Relaxed point defects in HfTa2C2 (Immm)

Each is one defect in a periodic cell, named by the atoms that it adds and removes. Nearby atoms may have rearranged, and its site needn't be the most stable one. Unless it was free, the lattice is the bulk crystal's, which may come from another functional.

One interstitial He atom (C8HeHf4Ta8), relaxed in r2SCAN with the lattice free:
21
Lattice="-1.6106 2.1845 4.9582 -4.825 2.1831 -4.9558 -6.4354 -4.3673 0.002" pbc="T T T"
C -9.68 -2.276 -3.276
C -6.423 2.099 -3.25
Ta -9.647 -0.072 -3.056
Ta -6.456 -0.098 -3.059
Ta -8.054 -2.25 -1.795
Ta -4.802 2.08 -1.812
C -11.276 -0.086 -1.578
C -8.03 -0.096 -1.592
C -4.821 -0.092 -1.615
Hf -6.446 -4.01 0.05
Hf -6.425 -0.184 0.058
Hf -9.653 -0.082 0.055
Hf -3.216 -0.056 0.053
He -6.42 2.894 0.052
C -8.043 -0.088 1.706
C -4.805 -0.094 1.707
Ta -8.051 -2.261 1.916
Ta -4.801 2.088 1.903
Ta -6.428 -0.072 3.172
Ta -3.234 -0.097 3.165
C -3.222 2.094 3.377
